Relaxed surfaces of SrMgNiP2O8 (P-1)

Miller indices refer to the conventional cell with roughly a = 5.5 Å, b = 6.9 Å, c = 9.3 Å, alpha = 111.1°, beta = 101.2°, gamma = 98.0°. A slab's termination, or an adsorbate's site, needn't be the most stable one. Unless it was free, the lattice is the bulk crystal's, which may come from another functional.

A (01-1) slab (8 Mg, 8 Ni, 64 O, 16 P and 8 Sr atoms), relaxed in r2SCAN+U:
104
Lattice="9.3045 0 0 3.2438 10.4403 0 0 0 26.9974" pbc="T T F"
O 9.028 3.746 7.774
O 10.265 6.418 7.848
O 10.646 8.969 7.77
O 8.644 1.197 7.852
O 5.492 4.83 8.482
O 7.115 10.05 8.483
O 4.162 2.537 8.557
Ni 10.614 4.575 8.616
O 5.788 7.756 8.556
Ni 12.235 9.792 8.616
P 8.871 2.483 8.662
P 10.493 7.704 8.657
Sr 6.115 0.634 8.75
Sr 7.736 5.852 8.751
O 3.182 4.837 9.049
O 4.804 10.055 9.047
Mg 2.642 1.35 9.186
P 4.449 3.927 9.154
Mg 4.266 6.571 9.185
P 6.072 9.147 9.153
O 0.947 2.407 9.444
O 2.573 7.631 9.434
O 7.683 2.692 9.607
O 9.308 7.91 9.606
O 9.556 5.074 10.21
O 11.176 10.292 10.21
O 4.861 3.737 10.624
O 6.482 8.956 10.624
O 5.335 0.96 11.19
O 6.956 6.18 11.19
O 2.777 1.202 11.314
O 4.399 6.422 11.316
O 2.098 4.026 11.532
O 3.719 9.246 11.532
P 10.144 4.936 11.607
P 11.765 10.155 11.607
Mg 1.124 2.282 11.946
Sr 6.949 3.008 11.912
Sr 8.571 8.228 11.91
Mg 2.747 7.503 11.951
P 4.145 1.15 12.097
P 5.767 6.371 12.099
O 8.83 1.101 12.182
Ni 3.891 4.354 12.227
O 10.453 6.321 12.184
Ni 5.512 9.574 12.227
O 9.2 4.083 12.486
O 10.822 9.303 12.488
O 4.278 2.434 12.956
O 5.622 5.137 13.047
O 5.9 7.655 12.956
O 7.243 10.357 13.045
O 1.624 2.074 13.95
O 2.968 4.777 14.042
O 3.247 7.295 13.953
O 4.59 9.996 14.041
O 7.351 3.128 14.511
O 8.972 8.349 14.51
O 6.098 0.89 14.813
Ni 3.355 2.857 14.77
O 7.72 6.111 14.815
Ni 4.978 8.077 14.771
P 1.479 0.841 14.899
P 3.101 6.061 14.9
Mg 7.743 10.149 15.046
Sr 9.602 4.203 15.085
Mg 6.122 4.929 15.052
Sr 11.223 9.424 15.087
P 6.406 2.276 15.39
P 8.029 7.496 15.391
O 5.148 3.185 15.465
O 6.771 8.405 15.465
O 2.847 0.789 15.682
O 4.469 6.009 15.684
O 9.594 1.031 15.807
O 11.216 6.251 15.808
O 2.385 3.474 16.373
O 4.007 8.695 16.373
O 6.994 2.137 16.787
O 8.618 7.36 16.788
O 8.868 4.519 17.391
O 10.486 9.741 17.392
O 6.299 4.804 17.553
O 7.917 10.021 17.563
Mg 2.98 0.64 17.813
P 2.797 3.284 17.844
Mg 4.604 5.861 17.811
P 4.417 8.505 17.844
O 4.064 2.374 17.948
O 5.686 7.596 17.95
Sr 8.814 1.359 18.246
Sr 10.436 6.578 18.247
P 7.68 4.728 18.336
P 9.301 9.947 18.341
Ni 5.936 2.636 18.381
O 3.084 4.674 18.441
Ni 7.559 7.86 18.381
O 4.702 9.895 18.442
O 1.754 2.381 18.515
O 3.375 7.601 18.514
O 6.285 0.793 19.15
O 7.907 6.014 19.145
O 7.523 3.465 19.224
O 9.148 8.683 19.227

A (-111) slab (12 Mg, 12 Ni, 96 O, 24 P and 12 Sr atoms), relaxed in r2SCAN+U:
156
Lattice="8.0775 0 0 1.6932 19.4267 0 0 0 27.5202" pbc="T T F"
Mg 5.262 1.858 8.206
O 1.77 2.529 8.158
O 4.134 3.359 8.163
Mg 6.109 11.571 8.206
O 2.617 12.242 8.158
O 4.981 13.072 8.163
O 7.073 2.322 8.549
O 7.919 12.035 8.549
Ni 0.649 1.114 8.95
P 2.837 3.214 8.984
Ni 1.496 10.828 8.95
P 3.684 12.927 8.984
O 5.097 0.209 9.122
O 8.374 9.159 9.116
O 5.944 9.922 9.122
O 9.22 18.873 9.116
O 2.946 9.672 9.423
O 3.793 19.386 9.423
O 2.436 4.603 9.553
O 7.286 4.63 9.556
O 3.283 14.316 9.553
O 8.133 14.343 9.556
Sr 0.872 6.506 9.757
Sr 1.719 16.219 9.757
P 7.137 3.165 9.865
P 7.032 9.08 9.854
P 7.984 12.878 9.865
P 7.879 18.794 9.854
O 6.65 7.614 10.006
O 7.497 17.327 10.006
O 3.115 2.438 10.316
O 3.962 12.151 10.316
Sr 4.951 5.761 10.358
O 3.093 7.361 10.382
Sr 5.798 15.475 10.358
O 3.94 17.075 10.383
O 0.244 2.497 10.649
O 5.806 2.907 10.644
O 1.091 12.21 10.649
O 6.652 12.62 10.644
P 3.095 8.867 10.708
P 3.942 18.58 10.708
Ni 4.524 1.197 10.968
Ni 5.371 10.911 10.968
O 6.292 0.072 11.257
O 7.139 9.786 11.257
O 4.417 9.231 11.417
O 5.263 18.945 11.417
Mg 2.049 3.694 11.525
Mg 2.896 13.407 11.524
O 1.92 9.148 11.699
O 2.767 18.862 11.699
Mg 7.962 0.969 12.034
O 0.959 5.335 12.018
Mg 8.808 10.682 12.034
O 1.806 15.048 12.018
O 6.543 5.121 12.205
O 7.39 14.835 12.206
O 3.765 4.537 12.389
O 4.612 14.25 12.389
Ni 5.548 3.451 12.691
Ni 6.394 13.164 12.691
P 7.824 5.523 12.939
P 8.67 15.237 12.939
O 4.379 1.766 12.978
O 1.909 2.379 13.048
O 5.226 11.479 12.978
O 2.755 12.092 13.048
O 7.087 2.336 13.26
O 4.188 6.82 13.332
O 7.933 12.049 13.26
O 5.034 16.533 13.332
O 7.695 6.978 13.443
Sr 5.848 8.723 13.443
O 8.542 16.691 13.443
Sr 6.694 18.436 13.443
P 3.914 5.381 13.703
P 4.76 15.094 13.703
P 3.069 1.68 13.817
P 3.915 11.393 13.817
O 7.365 0.083 14.077
Sr 1.981 8.052 14.077
O 8.211 9.797 14.077
Sr 2.828 17.765 14.077
O 2.795 0.241 14.188
O 3.641 9.954 14.188
O 7.973 4.725 14.26
O 8.82 14.438 14.26
O 5.074 4.683 14.472
O 2.603 5.296 14.542
O 5.92 14.396 14.472
O 3.45 15.009 14.542
P 7.236 1.538 14.582
P 8.083 11.251 14.582
Ni 1.435 3.61 14.829
Ni 2.281 13.323 14.829
O 3.217 2.525 15.131
O 4.064 12.238 15.131
O 0.439 1.94 15.315
O 1.286 11.653 15.315
O 6.023 1.727 15.502
Mg 7.098 6.093 15.486
O 6.87 11.44 15.502
Mg 7.945 15.806 15.486
O 5.909 7.626 15.822
O 6.755 17.339 15.822
Mg 4.933 3.367 15.996
Mg 5.78 13.08 15.996
O 3.412 7.543 16.103
O 4.259 17.256 16.103
O 0.69 6.989 16.263
O 1.537 16.702 16.263
Ni 2.458 5.864 16.552
Ni 3.305 15.577 16.552
P 4.734 7.908 16.813
P 5.58 17.621 16.813
O 1.176 4.154 16.876
O 6.738 4.564 16.871
O 2.023 13.867 16.876
O 7.585 14.278 16.871
O 4.735 9.413 17.138
O 5.582 19.126 17.138
Sr 2.031 1.3 17.162
O 3.867 4.624 17.204
Sr 2.878 11.013 17.162
O 4.713 14.337 17.204
O 1.179 9.161 17.514
O 2.026 18.874 17.514
P 7.923 3.896 17.655
P 0.797 7.694 17.666
P 8.769 13.61 17.656
P 1.644 17.407 17.667
Sr 6.11 0.555 17.763
Sr 6.957 10.269 17.763
O 7.774 2.431 17.964
O 4.546 2.458 17.967
O 8.62 12.144 17.964
O 5.393 12.172 17.967
O 4.883 7.102 18.097
O 5.73 16.816 18.097
O 1.885 6.852 18.398
O 7.533 7.615 18.404
O 2.732 16.566 18.399
O 8.379 17.329 18.404
P 4.145 3.847 18.536
P 4.991 13.561 18.536
Ni 6.333 5.947 18.57
Ni 7.179 15.66 18.57
O 7.987 4.739 18.971
O 8.834 14.453 18.972
Mg 1.72 5.203 19.314
Mg 2.567 14.917 19.314
O 2.848 3.702 19.357
O 5.212 4.533 19.362
O 3.695 13.415 19.357
O 6.059 14.246 19.362
